Relaxed structures from a DFT study of an adatom of Cr on free-standing monolayer 2H-MoSe2

They can include metastable forms and reference structures, such as a clean host or a free molecule. Learned potentials proposed many of the starting structures, and made any amorphous part.

A slab (CrMo36Se72, charge -1, net moment 5 μB), relaxed in r2SCAN+rVV10:
109
Lattice="19.822 0 0 -9.911 17.1663 0 0 0 19" pbc="T T F"
Se -0.005 1.907 6.945
Se 3.307 1.908 6.914
Se 6.61 1.906 6.911
Se 9.91 1.906 6.912
Se 13.213 1.907 6.916
Se 16.526 1.906 6.945
Se -1.652 4.756 6.936
Se 1.654 4.772 6.916
Se 4.956 4.77 6.911
Se 8.259 4.768 6.909
Se 11.563 4.769 6.912
Se 14.865 4.771 6.916
Se -3.302 7.625 6.921
Se -0.002 7.625 6.921
Se 3.302 7.631 6.912
Se 6.608 7.63 6.909
Se 9.911 7.629 6.909
Se 13.215 7.63 6.912
Se -4.955 10.491 6.916
Se -1.652 10.488 6.918
Se 1.651 10.491 6.916
Se 4.952 10.49 6.911
Se 8.259 10.488 6.91
Se 11.565 10.489 6.911
Se 6.605 13.349 6.914
Se 9.913 13.349 6.913
Se -6.611 13.354 6.919
Se -3.304 13.352 6.917
Se 0.001 13.353 6.917
Se 3.307 13.355 6.92
Se -8.269 16.219 6.934
Se -4.961 16.215 6.92
Se -1.652 16.211 6.915
Se 1.658 16.214 6.92
Se 4.967 16.22 6.936
Se 8.26 16.218 6.945
Mo 0.002 0.001 8.605
Mo 3.303 0.006 8.578
Mo 6.608 0.001 8.569
Mo 9.911 0.001 8.57
Mo 13.216 0.005 8.58
Mo 16.519 0.002 8.606
Mo -1.651 2.862 8.608
Mo 1.67 2.87 8.567
Mo 4.961 2.862 8.567
Mo 8.259 2.862 8.566
Mo 11.559 2.862 8.568
Mo 14.852 2.869 8.568
Mo 0.004 5.72 8.58
Mo 3.308 5.727 8.568
Mo 6.61 5.723 8.565
Mo 9.91 5.723 8.565
Mo 13.212 5.726 8.568
Mo 16.515 5.72 8.58
Mo -4.957 8.583 8.57
Mo -1.652 8.583 8.574
Mo 1.652 8.583 8.57
Mo 4.956 8.583 8.566
Mo 8.259 8.581 8.564
Mo 11.562 8.582 8.566
Mo -3.304 11.444 8.571
Mo -0.001 11.444 8.571
Mo 3.304 11.444 8.57
Mo 6.605 11.439 8.566
Mo 9.913 11.439 8.566
Mo 13.213 11.443 8.569
Mo -4.955 14.305 8.572
Mo -1.652 14.305 8.571
Mo 1.653 14.305 8.573
Mo 4.96 14.303 8.579
Mo 8.26 14.284 8.565
Mo 11.558 14.304 8.578
Se 3.318 1.914 10.231
Se 6.612 1.909 10.223
Se 9.908 1.909 10.223
Se 13.202 1.913 10.23
Se -1.652 4.782 10.248
Se 1.666 4.777 10.23
Se 4.96 4.772 10.22
Se 8.259 4.769 10.221
Se 11.559 4.771 10.221
Se 14.854 4.777 10.231
Se -3.306 7.632 10.229
Se 0.002 7.633 10.229
Se 3.307 7.632 10.224
Se 6.609 7.629 10.22
Se 9.909 7.629 10.22
Se 13.211 7.631 10.224
Se -4.957 10.491 10.225
Se -1.653 10.491 10.227
Se 1.653 10.491 10.225
Se 4.955 10.488 10.223
Se 8.259 10.485 10.219
Se 11.563 10.487 10.223
Se -6.607 13.348 10.226
Se 3.303 13.348 10.228
Se 6.608 13.336 10.228
Se 9.912 13.337 10.229
Se -3.303 13.351 10.226
Se -0.001 13.352 10.227
Se -8.246 16.205 10.245
Se -4.953 16.214 10.226
Se -1.652 16.213 10.224
Se 1.649 16.214 10.228
Se 4.945 16.206 10.245
Se 0.022 1.921 10.268
Se 16.499 1.919 10.269
Se 8.261 16.186 10.265
Cr 18.168 0.949 12.091

A slab (CrMo36Se72, charge -1, net moment 3 μB), relaxed in r2SCAN+rVV10:
109
Lattice="19.822 0 0 -9.911 17.1663 0 0 0 19" pbc="T T F"
Se 3.308 1.909 7.142
Se 6.604 1.909 7.126
Se 9.91 1.907 7.111
Se 13.215 1.909 7.126
Se 16.511 1.911 7.142
Se -1.653 4.763 7.141
Se 1.651 4.761 7.142
Se 4.956 4.764 7.126
Se 8.258 4.767 7.115
Se 11.562 4.767 7.114
Se 14.864 4.765 7.127
Se -3.304 7.629 7.115
Se 0 7.626 7.116
Se 3.303 7.629 7.115
Se 6.607 7.628 7.111
Se 9.91 7.628 7.114
Se 13.213 7.628 7.111
Se -4.955 10.489 7.115
Se -1.652 10.49 7.112
Se 1.652 10.49 7.112
Se 4.955 10.49 7.116
Se 8.262 10.489 7.126
Se 11.56 10.489 7.127
Se 9.911 13.343 7.142
Se -6.612 13.353 7.141
Se -3.307 13.352 7.117
Se 0 13.351 7.112
Se 3.307 13.353 7.116
Se 6.613 13.354 7.141
Se -4.962 16.215 7.142
Se -1.652 16.212 7.116
Se 1.651 16.212 7.116
Se 4.961 16.215 7.141
Se -0.002 1.891 7.219
Se -8.274 16.219 7.219
Se 8.277 16.222 7.222
Mo 3.34 0.035 8.818
Mo 6.62 0 8.779
Mo 9.91 0.004 8.768
Mo 13.203 0 8.779
Mo 16.477 0.038 8.817
Mo 1.701 2.874 8.818
Mo 4.959 2.862 8.793
Mo 8.266 2.86 8.771
Mo 11.554 2.86 8.771
Mo 14.86 2.863 8.792
Mo 18.117 2.878 8.818
Mo -3.31 5.733 8.779
Mo -0.002 5.737 8.788
Mo 3.31 5.732 8.779
Mo 6.61 5.728 8.771
Mo 9.911 5.721 8.768
Mo 13.209 5.728 8.771
Mo -1.648 8.584 8.769
Mo 1.647 8.584 8.769
Mo 4.959 8.58 8.768
Mo 8.255 8.575 8.771
Mo 11.566 8.575 8.771
Mo 14.862 8.58 8.768
Mo -6.6 11.433 8.779
Mo -3.3 11.446 8.769
Mo 0 11.444 8.765
Mo 3.299 11.447 8.769
Mo 6.602 11.433 8.779
Mo 9.91 11.437 8.792
Mo 8.272 14.25 8.817
Mo -4.943 14.295 8.789
Mo -1.653 14.3 8.769
Mo 1.652 14.299 8.769
Mo 4.943 14.297 8.789
Mo 11.552 14.25 8.818
Mo 0.007 0.004 8.896
Se 6.625 1.909 10.434
Se 9.91 1.906 10.427
Se 13.195 1.909 10.433
Se -1.667 4.808 10.447
Se 1.666 4.806 10.446
Se 4.967 4.782 10.434
Se 8.262 4.77 10.424
Se 11.558 4.77 10.424
Se 14.854 4.783 10.433
Se -3.307 7.642 10.426
Se 0 7.646 10.433
Se 3.306 7.641 10.426
Se 6.606 7.629 10.427
Se 9.91 7.624 10.424
Se 13.215 7.629 10.427
Se -4.946 10.481 10.426
Se -1.649 10.492 10.422
Se 1.649 10.492 10.422
Se 4.946 10.481 10.426
Se 8.252 10.472 10.433
Se 11.569 10.472 10.433
Se -6.58 13.317 10.447
Se -3.289 13.342 10.433
Se 0 13.347 10.422
Se 3.289 13.343 10.433
Se 6.581 13.319 10.447
Se -4.915 16.205 10.446
Se -1.64 16.208 10.426
Se 1.64 16.208 10.426
Se 4.915 16.205 10.447
Se 3.338 1.927 10.477
Se 16.481 1.928 10.477
Se -0.002 2.029 10.498
Se 9.911 13.308 10.477
Se -8.153 16.149 10.498
Se 8.156 16.153 10.497
Cr 0.003 0.001 11.889

A slab (CrMo36Se72, charge -1, net moment 7 μB), relaxed in r2SCAN+rVV10:
109
Lattice="19.822 0 0 -9.911 17.1663 0 0 0 19" pbc="T T F"
Se 3.302 1.906 7.014
Se 6.606 1.907 6.994
Se 9.911 1.907 6.988
Se 13.216 1.906 6.994
Se 16.52 1.906 7.014
Se -1.652 4.758 7.007
Se 1.653 4.758 7.007
Se 4.954 4.767 6.994
Se 8.259 4.767 6.986
Se 11.564 4.768 6.987
Se 14.867 4.766 6.994
Se -3.302 7.627 6.99
Se 0 7.623 6.995
Se 3.303 7.627 6.99
Se 6.608 7.629 6.988
Se 9.911 7.63 6.986
Se 13.214 7.628 6.988
Se -4.957 10.492 6.99
Se -1.653 10.489 6.988
Se 1.653 10.49 6.988
Se 4.957 10.492 6.989
Se 8.26 10.491 6.994
Se 11.563 10.492 6.994
Se -6.616 13.355 7.007
Se -3.309 13.354 6.995
Se 0 13.352 6.988
Se 3.309 13.354 6.995
Se 6.616 13.356 7.007
Se 9.911 13.353 7.014
Se -4.964 16.217 7.007
Se -1.654 16.212 6.99
Se 1.654 16.213 6.99
Se 4.964 16.218 7.007
Se -0.001 1.889 7.053
Se -8.274 16.221 7.053
Se 8.275 16.22 7.053
Mo 9.911 -0.001 8.643
Mo 8.261 2.862 8.644
Mo 11.562 2.862 8.644
Mo 6.61 5.722 8.643
Mo 9.911 5.722 8.641
Mo 13.213 5.722 8.644
Mo -4.955 8.583 8.643
Mo -1.653 8.583 8.645
Mo 1.653 8.584 8.645
Mo 4.955 8.583 8.643
Mo 8.26 8.581 8.643
Mo 11.562 8.581 8.644
Mo -3.303 11.442 8.645
Mo 0 11.444 8.643
Mo 3.304 11.442 8.645
Mo -1.651 14.305 8.645
Mo 1.651 14.305 8.645
Mo 0 -0.001 8.727
Mo 3.317 0.01 8.677
Mo 6.613 0 8.651
Mo 13.209 0.001 8.651
Mo 16.506 0.01 8.677
Mo 1.667 2.866 8.677
Mo 4.964 2.866 8.656
Mo 14.858 2.865 8.656
Mo 18.155 2.867 8.677
Mo -3.307 5.726 8.651
Mo 0 5.721 8.658
Mo 3.308 5.726 8.651
Mo -6.605 11.438 8.651
Mo 6.605 11.438 8.651
Mo 9.912 11.434 8.656
Mo -4.956 14.306 8.658
Mo 4.957 14.305 8.658
Mo 8.261 14.288 8.677
Mo 11.56 14.289 8.677
Se 3.325 1.919 10.332
Se 6.618 1.91 10.305
Se 9.911 1.908 10.298
Se 13.204 1.909 10.306
Se 16.498 1.919 10.332
Se -1.661 4.788 10.318
Se 1.662 4.789 10.317
Se 4.963 4.776 10.305
Se 8.262 4.769 10.297
Se 11.561 4.77 10.298
Se 14.859 4.776 10.305
Se -3.305 7.635 10.301
Se 0 7.636 10.303
Se 3.306 7.635 10.301
Se 6.609 7.629 10.298
Se 9.911 7.626 10.297
Se 13.214 7.628 10.298
Se -4.951 10.486 10.301
Se -1.65 10.49 10.299
Se 1.651 10.491 10.299
Se 4.951 10.486 10.301
Se 8.256 10.479 10.305
Se 11.566 10.479 10.306
Se -6.594 13.332 10.317
Se -3.297 13.348 10.303
Se 0 13.35 10.299
Se 3.298 13.347 10.303
Se 6.595 13.332 10.318
Se 9.911 13.327 10.332
Se -4.933 16.21 10.318
Se -1.646 16.21 10.302
Se 1.646 16.211 10.302
Se 4.932 16.21 10.317
Se 0 1.971 10.371
Se -8.204 16.181 10.371
Se 8.204 16.18 10.372
Cr 0 0 12.014

A slab (CrMo36Se72, charge -2, net moment 4 μB), relaxed in r2SCAN+rVV10:
109
Lattice="19.822 0 0 -9.911 17.1663 0 0 0 19" pbc="T T F"
Se 3.303 1.907 7.01
Se 6.605 1.908 6.995
Se 9.912 1.907 6.985
Se 13.219 1.908 6.995
Se 16.521 1.907 7.01
Se -1.65 4.757 7.009
Se 1.652 4.757 7.009
Se 4.956 4.765 6.995
Se 8.259 4.768 6.987
Se 11.565 4.768 6.987
Se 14.868 4.765 6.995
Se -3.302 7.628 6.991
Se 0.001 7.623 6.992
Se 3.304 7.628 6.991
Se 6.609 7.629 6.985
Se 9.912 7.63 6.987
Se 13.215 7.629 6.984
Se -4.956 10.492 6.991
Se -1.652 10.49 6.989
Se 1.654 10.49 6.989
Se 4.958 10.492 6.991
Se 8.262 10.492 6.995
Se 11.561 10.492 6.995
Se -6.616 13.358 7.009
Se -3.309 13.355 6.992
Se 0.001 13.353 6.989
Se 3.31 13.355 6.992
Se 6.617 13.358 7.009
Se 9.912 13.353 7.01
Se -4.965 16.218 7.009
Se -1.653 16.213 6.991
Se 1.655 16.213 6.991
Se 4.967 16.217 7.009
Se 0.001 1.887 7.061
Se -8.276 16.222 7.061
Se 8.277 16.223 7.061
Mo 6.614 0.002 8.649
Mo 9.912 0.005 8.641
Mo 13.211 0.002 8.649
Mo 8.266 2.86 8.641
Mo 11.559 2.86 8.641
Mo -3.307 5.726 8.649
Mo 3.309 5.726 8.649
Mo 6.61 5.727 8.641
Mo 9.912 5.722 8.638
Mo 13.213 5.727 8.641
Mo -1.647 8.581 8.643
Mo 1.649 8.582 8.643
Mo 4.961 8.58 8.641
Mo 8.257 8.579 8.641
Mo 11.567 8.578 8.641
Mo 14.863 8.58 8.641
Mo -6.605 11.439 8.649
Mo -3.302 11.448 8.643
Mo 0.001 11.444 8.641
Mo 3.303 11.448 8.643
Mo 6.608 11.439 8.649
Mo -1.654 14.303 8.643
Mo 1.656 14.302 8.643
Mo 0.001 0 8.738
Mo 3.317 0.021 8.677
Mo 16.506 0.021 8.677
Mo 1.677 2.862 8.677
Mo 4.958 2.862 8.655
Mo 14.866 2.861 8.655
Mo 18.147 2.862 8.676
Mo 0.001 5.727 8.657
Mo 9.912 11.443 8.655
Mo -4.951 14.303 8.657
Mo 4.953 14.303 8.657
Mo 8.271 14.283 8.677
Mo 11.553 14.284 8.676
Se 3.328 1.921 10.335
Se 6.619 1.911 10.301
Se 9.912 1.908 10.296
Se 13.205 1.911 10.301
Se 16.497 1.921 10.335
Se -1.66 4.789 10.313
Se 1.662 4.788 10.312
Se 4.965 4.776 10.301
Se 8.262 4.77 10.292
Se 11.561 4.77 10.292
Se 14.859 4.776 10.3
Se -3.305 7.636 10.296
Se 0.001 7.637 10.302
Se 3.307 7.636 10.296
Se 6.609 7.629 10.296
Se 9.912 7.627 10.292
Se 13.215 7.629 10.296
Se -4.95 10.485 10.296
Se -1.65 10.491 10.294
Se 1.652 10.491 10.294
Se 4.952 10.485 10.296
Se 8.258 10.479 10.301
Se 11.566 10.479 10.3
Se -6.593 13.333 10.313
Se -3.296 13.348 10.302
Se 3.298 13.348 10.302
Se 6.595 13.333 10.313
Se 9.912 13.325 10.335
Se 0.001 13.35 10.294
Se -4.932 16.211 10.313
Se -1.644 16.211 10.296
Se 1.646 16.211 10.296
Se 4.934 16.21 10.313
Se 0.001 1.976 10.368
Se -8.199 16.178 10.368
Se 8.201 16.178 10.367
Cr 0.002 0.001 12.016

A slab (CrMo36Se72, charge -2, net moment 6 μB), relaxed in r2SCAN+rVV10:
109
Lattice="19.822 0 0 -9.911 17.1663 0 0 0 19" pbc="T T F"
Se 3.304 1.906 7.014
Se 6.606 1.907 6.997
Se 9.912 1.907 6.988
Se 13.219 1.907 6.997
Se 16.521 1.906 7.014
Se -1.65 4.757 7.011
Se 1.653 4.757 7.011
Se 4.956 4.765 6.997
Se 8.26 4.767 6.989
Se 11.565 4.767 6.989
Se 14.868 4.765 6.997
Se -3.302 7.627 6.993
Se 0.001 7.622 6.995
Se 3.304 7.627 6.993
Se 6.609 7.629 6.988
Se 9.912 7.63 6.989
Se 13.216 7.629 6.988
Se -4.955 10.491 6.993
Se -1.651 10.489 6.991
Se 1.654 10.489 6.991
Se 4.958 10.491 6.993
Se 8.263 10.492 6.997
Se 11.562 10.491 6.997
Se -6.615 13.356 7.011
Se -3.308 13.354 6.995
Se 0.001 13.352 6.991
Se 3.311 13.354 6.995
Se 6.617 13.356 7.011
Se 9.912 13.352 7.014
Se -4.963 16.217 7.011
Se -1.652 16.212 6.993
Se 1.655 16.212 6.992
Se 4.966 16.217 7.011
Se 0.001 1.887 7.063
Se -8.275 16.222 7.063
Se 8.278 16.221 7.063
Mo 9.913 0.002 8.643
Mo 8.264 2.86 8.643
Mo 11.56 2.86 8.643
Mo 6.611 5.725 8.643
Mo 9.912 5.721 8.64
Mo 13.214 5.725 8.643
Mo -1.648 8.582 8.645
Mo 1.651 8.582 8.645
Mo 4.959 8.581 8.643
Mo 8.258 8.579 8.643
Mo 11.566 8.579 8.643
Mo 14.865 8.581 8.643
Mo -3.301 11.445 8.645
Mo 0.001 11.443 8.642
Mo 3.304 11.446 8.645
Mo -1.652 14.302 8.645
Mo 1.654 14.303 8.645
Mo 0.001 -0.001 8.74
Mo 3.32 0.016 8.679
Mo 6.614 0.001 8.651
Mo 13.21 0.002 8.651
Mo 16.505 0.016 8.679
Mo 1.675 2.864 8.679
Mo 4.961 2.863 8.657
Mo 14.863 2.862 8.657
Mo 18.149 2.864 8.679
Mo -3.307 5.725 8.651
Mo 0.001 5.724 8.659
Mo 3.31 5.725 8.651
Mo 6.608 11.438 8.651
Mo 9.913 11.439 8.657
Mo 13.216 11.437 8.651
Mo -4.952 14.303 8.659
Mo 4.954 14.303 8.659
Mo 8.268 14.283 8.679
Mo 11.557 14.284 8.679
Se 3.328 1.92 10.335
Se 6.62 1.91 10.303
Se 9.912 1.907 10.297
Se 13.205 1.91 10.303
Se 16.497 1.92 10.335
Se -1.66 4.789 10.315
Se 1.663 4.789 10.315
Se 4.966 4.775 10.303
Se 8.263 4.769 10.294
Se 11.562 4.769 10.294
Se 14.859 4.775 10.303
Se -3.304 7.635 10.298
Se 0.001 7.636 10.303
Se 3.307 7.635 10.298
Se 6.609 7.628 10.297
Se 9.912 7.626 10.294
Se 13.215 7.628 10.297
Se -4.95 10.485 10.298
Se -1.649 10.49 10.296
Se 1.652 10.491 10.296
Se 4.952 10.485 10.298
Se 8.258 10.478 10.303
Se 11.567 10.478 10.303
Se -6.592 13.332 10.315
Se -3.296 13.347 10.303
Se 0.001 13.349 10.296
Se 3.298 13.347 10.303
Se 6.595 13.332 10.315
Se 9.913 13.324 10.335
Se -4.931 16.209 10.315
Se -1.644 16.21 10.298
Se 1.647 16.21 10.298
Se 4.933 16.21 10.315
Se 0.001 1.975 10.37
Se -8.198 16.178 10.37
Se 8.201 16.177 10.37
Cr 0.001 0 12.012

A slab (CrMo36Se72, charge -2, net moment 6 μB), relaxed in r2SCAN+rVV10:
109
Lattice="19.822 0 0 -9.911 17.1663 0 0 0 19" pbc="T T F"
Se -0.005 1.906 6.947
Se 3.303 1.907 6.913
Se 6.608 1.906 6.903
Se 9.911 1.906 6.904
Se 13.215 1.909 6.912
Se 16.522 1.907 6.948
Se -1.652 4.755 6.934
Se 1.651 4.771 6.912
Se 4.954 4.769 6.902
Se 8.26 4.769 6.897
Se 11.565 4.769 6.903
Se 14.869 4.77 6.911
Se -3.301 7.625 6.914
Se -0.003 7.625 6.914
Se 3.301 7.633 6.902
Se 6.606 7.631 6.898
Se 9.912 7.631 6.897
Se 13.217 7.632 6.903
Se -4.954 10.493 6.907
Se -1.652 10.491 6.909
Se 1.651 10.494 6.908
Se 4.954 10.494 6.902
Se 8.26 10.493 6.902
Se 11.565 10.493 6.902
Se -6.611 13.358 6.914
Se -3.305 13.354 6.909
Se 0.002 13.355 6.909
Se 3.309 13.359 6.915
Se 6.607 13.354 6.911
Se 9.911 13.354 6.912
Se -8.271 16.221 6.934
Se -4.961 16.215 6.913
Se -1.651 16.213 6.907
Se 1.66 16.216 6.914
Se 4.967 16.222 6.935
Se 8.259 16.22 6.947
Mo 0.002 0.002 8.604
Mo 3.305 0.003 8.574
Mo 6.608 0.002 8.56
Mo 9.912 0.001 8.56
Mo 13.214 0.008 8.574
Mo 16.517 0.002 8.605
Mo -1.651 2.864 8.604
Mo 1.668 2.874 8.566
Mo 4.962 2.863 8.558
Mo 8.259 2.864 8.553
Mo 11.559 2.863 8.558
Mo 14.848 2.875 8.567
Mo 0.003 5.722 8.574
Mo 3.306 5.729 8.558
Mo 6.61 5.724 8.55
Mo 9.909 5.725 8.551
Mo 13.214 5.727 8.558
Mo 16.514 5.723 8.574
Mo -4.955 8.585 8.56
Mo -1.653 8.587 8.564
Mo 1.653 8.585 8.56
Mo 4.955 8.585 8.553
Mo 8.26 8.582 8.55
Mo 11.562 8.585 8.553
Mo -6.608 11.446 8.56
Mo -3.302 11.446 8.561
Mo -0.001 11.447 8.561
Mo 3.305 11.445 8.56
Mo 6.605 11.442 8.557
Mo 9.914 11.441 8.558
Mo -4.955 14.308 8.565
Mo -1.651 14.306 8.561
Mo 1.651 14.308 8.565
Mo 4.962 14.304 8.574
Mo 8.258 14.286 8.566
Mo 11.56 14.304 8.574
Se 3.32 1.915 10.221
Se 6.612 1.911 10.21
Se 9.906 1.911 10.21
Se 13.198 1.917 10.224
Se -1.652 4.787 10.24
Se 1.666 4.782 10.222
Se 4.962 4.774 10.206
Se 8.26 4.772 10.204
Se 11.557 4.774 10.207
Se 14.854 4.782 10.224
Se -3.306 7.637 10.218
Se 0.003 7.637 10.217
Se 3.308 7.635 10.21
Se 6.609 7.63 10.203
Se 9.909 7.63 10.204
Se 13.211 7.634 10.21
Se -4.956 10.492 10.212
Se -1.652 10.495 10.216
Se 1.652 10.493 10.212
Se 4.955 10.487 10.21
Se 8.259 10.484 10.207
Se 11.564 10.487 10.211
Se -6.604 13.348 10.218
Se 3.302 13.349 10.217
Se 6.606 13.335 10.223
Se 9.913 13.335 10.222
Se -3.302 13.353 10.215
Se -0.001 13.353 10.215
Se -8.245 16.206 10.24
Se -4.949 16.214 10.218
Se -1.651 16.215 10.213
Se 1.647 16.214 10.219
Se 4.941 16.206 10.24
Se 0.022 1.922 10.262
Se 16.495 1.924 10.261
Se 8.26 16.187 10.26
Cr 18.17 0.942 12.103

A slab (CrMo36Se72, charge -2, net moment 8 μB), relaxed in r2SCAN+rVV10:
109
Lattice="19.822 0 0 -9.911 17.1663 0 0 0 19" pbc="T T F"
Se 3.303 1.906 7.018
Se 6.605 1.907 6.998
Se 9.91 1.906 6.991
Se 13.216 1.906 6.997
Se 16.519 1.906 7.018
Se -1.652 4.758 7.01
Se 1.651 4.758 7.012
Se 4.954 4.765 6.998
Se 8.258 4.767 6.991
Se 11.562 4.767 6.99
Se 14.866 4.765 6.997
Se -3.304 7.626 6.993
Se 0 7.622 6.998
Se 3.303 7.626 6.994
Se 6.607 7.628 6.991
Se 9.91 7.628 6.99
Se 13.214 7.628 6.991
Se -4.957 10.49 6.993
Se -1.653 10.489 6.992
Se 1.651 10.489 6.992
Se 4.956 10.49 6.994
Se 8.26 10.49 6.997
Se 11.56 10.49 6.997
Se -6.616 13.354 7.01
Se -3.309 13.353 6.998
Se -0.001 13.351 6.992
Se 3.308 13.353 6.998
Se 6.614 13.354 7.01
Se 9.91 13.352 7.018
Se -4.964 16.216 7.012
Se -1.654 16.212 6.993
Se 1.653 16.212 6.994
Se 4.963 16.216 7.01
Se 0 1.886 7.061
Se -8.276 16.221 7.061
Se 8.275 16.221 7.061
Mo 9.91 -0.001 8.644
Mo 8.26 2.86 8.645
Mo 11.561 2.861 8.645
Mo 6.608 5.722 8.645
Mo 9.91 5.721 8.642
Mo 13.211 5.722 8.645
Mo -4.956 8.582 8.644
Mo -1.653 8.582 8.646
Mo 1.652 8.583 8.646
Mo 4.955 8.581 8.644
Mo 8.259 8.58 8.645
Mo 11.561 8.579 8.645
Mo -3.304 11.442 8.646
Mo -0.001 11.443 8.644
Mo 3.301 11.442 8.646
Mo -1.651 14.304 8.646
Mo 1.65 14.303 8.646
Mo 3.317 0.011 8.679
Mo 6.613 0.001 8.652
Mo 13.209 0 8.652
Mo 16.502 0.01 8.679
Mo 1.669 2.865 8.679
Mo 4.964 2.865 8.658
Mo 14.857 2.864 8.657
Mo 18.152 2.867 8.678
Mo -0.001 5.722 8.66
Mo 3.308 5.725 8.653
Mo 16.513 5.725 8.652
Mo 6.606 11.437 8.652
Mo 9.91 11.433 8.657
Mo 13.215 11.437 8.652
Mo -4.956 14.303 8.659
Mo 4.955 14.304 8.659
Mo 8.26 14.285 8.679
Mo 11.561 14.285 8.678
Mo -9.912 17.164 8.735
Se 3.325 1.919 10.333
Se 6.618 1.909 10.305
Se 9.911 1.907 10.298
Se 13.203 1.909 10.305
Se 16.496 1.919 10.331
Se -1.662 4.789 10.317
Se 1.661 4.789 10.317
Se 4.963 4.775 10.306
Se 8.261 4.768 10.297
Se 11.559 4.768 10.297
Se 14.857 4.775 10.304
Se -3.306 7.634 10.3
Se -0.001 7.636 10.303
Se 3.305 7.634 10.301
Se 6.608 7.628 10.298
Se 9.91 7.625 10.297
Se 13.213 7.628 10.297
Se -4.952 10.484 10.3
Se -1.651 10.49 10.298
Se 1.649 10.49 10.298
Se 4.95 10.484 10.3
Se 8.256 10.478 10.305
Se 11.565 10.478 10.304
Se -6.593 13.33 10.316
Se -3.298 13.347 10.302
Se -0.001 13.348 10.298
Se 3.297 13.347 10.302
Se 6.592 13.33 10.317
Se 9.911 13.325 10.33
Se -4.932 16.208 10.316
Se -1.646 16.21 10.3
Se 1.645 16.21 10.3
Se 4.931 16.208 10.316
Se -0.001 1.974 10.368
Se -8.201 16.177 10.369
Se 8.199 16.177 10.368
Cr 0.001 0 12.01

A slab (CrMo36Se72, charge +1, net moment 5 μB), relaxed in HSE06:
109
Lattice="19.6876 0 0 -9.8438 17.05 0 0 0 19" pbc="T T F"
Se 0.004 1.889 7.008
Se 3.283 1.893 7
Se 6.563 1.895 6.993
Se 9.843 1.895 6.993
Se 13.124 1.893 7
Se 16.403 1.889 7.008
Se -1.641 4.731 6.998
Se 1.642 4.735 6.994
Se 4.924 4.735 6.993
Se 8.204 4.734 6.993
Se 11.483 4.735 6.993
Se 14.764 4.735 6.994
Se -3.282 7.577 6.993
Se 0.001 7.577 6.993
Se 3.283 7.577 6.994
Se 6.565 7.576 6.999
Se 9.841 7.576 7
Se 13.124 7.577 6.994
Se -4.926 10.422 6.998
Se -1.641 10.421 6.993
Se 1.645 10.423 6.998
Se 4.928 10.419 7.007
Se 8.203 10.416 7.013
Se 11.478 10.419 7.007
Se -6.565 13.267 7.008
Se -3.281 13.263 6.994
Se 0 13.263 6.994
Se 3.284 13.267 7.008
Se 6.57 13.265 7.049
Se 9.837 13.265 7.049
Se -8.201 16.104 7.013
Se -4.923 16.105 7
Se -1.641 16.105 6.994
Se 1.641 16.106 7
Se 4.92 16.104 7.014
Se 8.203 16.094 7.049
Mo 6.564 0.002 8.647
Mo 9.842 0.002 8.646
Mo 4.925 2.842 8.646
Mo 8.203 2.841 8.644
Mo 11.482 2.842 8.646
Mo -3.283 5.683 8.645
Mo 0.001 5.683 8.645
Mo 3.283 5.683 8.644
Mo 6.564 5.68 8.646
Mo 9.843 5.68 8.646
Mo 13.124 5.683 8.644
Mo -4.923 8.524 8.645
Mo -1.641 8.525 8.643
Mo 1.642 8.525 8.645
Mo -3.281 11.368 8.645
Mo 0 11.368 8.645
Mo -1.64 14.21 8.645
Mo 0.017 0.008 8.674
Mo 3.286 0.003 8.659
Mo 13.12 0.003 8.659
Mo 16.389 0.008 8.674
Mo -1.64 2.84 8.655
Mo 1.646 2.846 8.651
Mo 14.761 2.846 8.651
Mo 4.921 8.518 8.65
Mo 8.203 8.518 8.658
Mo 11.486 8.519 8.651
Mo 6.564 11.347 8.673
Mo 9.843 11.347 8.673
Mo -6.564 11.367 8.655
Mo 3.283 11.367 8.655
Mo -8.187 14.219 8.674
Mo -4.916 14.21 8.651
Mo 1.635 14.21 8.651
Mo 4.906 14.219 8.674
Mo 8.203 14.208 8.707
Se 0.011 1.917 10.309
Se 3.289 1.904 10.302
Se 6.566 1.896 10.297
Se 9.841 1.896 10.297
Se 13.117 1.903 10.302
Se 16.396 1.918 10.31
Se -1.641 4.741 10.298
Se 1.644 4.743 10.298
Se 4.923 4.736 10.296
Se 8.203 4.732 10.297
Se 11.483 4.736 10.296
Se 14.763 4.743 10.298
Se -3.281 7.578 10.295
Se -0.001 7.578 10.294
Se 3.277 7.572 10.298
Se 6.559 7.566 10.302
Se 9.847 7.566 10.302
Se 13.129 7.572 10.298
Se -4.917 10.417 10.298
Se -1.641 10.419 10.295
Se 1.636 10.417 10.298
Se 4.908 10.398 10.309
Se 8.203 10.395 10.32
Se 11.499 10.398 10.309
Se 6.507 13.228 10.331
Se 9.9 13.227 10.33
Se -6.537 13.259 10.31
Se -3.274 13.26 10.298
Se -0.007 13.261 10.298
Se 3.256 13.259 10.31
Se -8.183 16.114 10.321
Se -4.911 16.105 10.302
Se -1.641 16.104 10.296
Se 1.629 16.105 10.302
Se 4.901 16.114 10.321
Se 8.203 16.167 10.331
Cr 8.202 14.206 12.007
